Relaxed crystal structures

YS (Fm-3m), relaxed in r2SCAN:
{"group": "Fm-3m", "cell": {"a": 5.526}, "sites": [["Y", "4a", 0, 0, 0], ["S", "4b", 0.5, 0.5, 0.5]]}

CeS (Fm-3m), relaxed in r2SCAN:
{"group": "Fm-3m", "cell": {"a": 5.808}, "sites": [["Ce", "4a", 0, 0, 0], ["S", "4b", 0.5, 0.5, 0.5]]}

LaS (P63/mmc), relaxed in r2SCAN:
{"group": "P6_3/mmc", "cell": {"a": 4.065, "c": 7.339}, "sites": [["La", "2a", 0, 0, 0], ["S", "2c", "1/3", "2/3", 0.25]]}

LuS (Fm-3m), relaxed in r2SCAN:
{"group": "Fm-3m", "cell": {"a": 5.361}, "sites": [["Lu", "4a", 0, 0, 0], ["S", "4b", 0.5, 0.5, 0.5]]}

LaS (Pm-3m), relaxed in r2SCAN:
{"group": "Pm-3m", "cell": {"a": 3.591}, "sites": [["La", "1a", 0, 0, 0], ["S", "1b", 0.5, 0.5, 0.5]]}
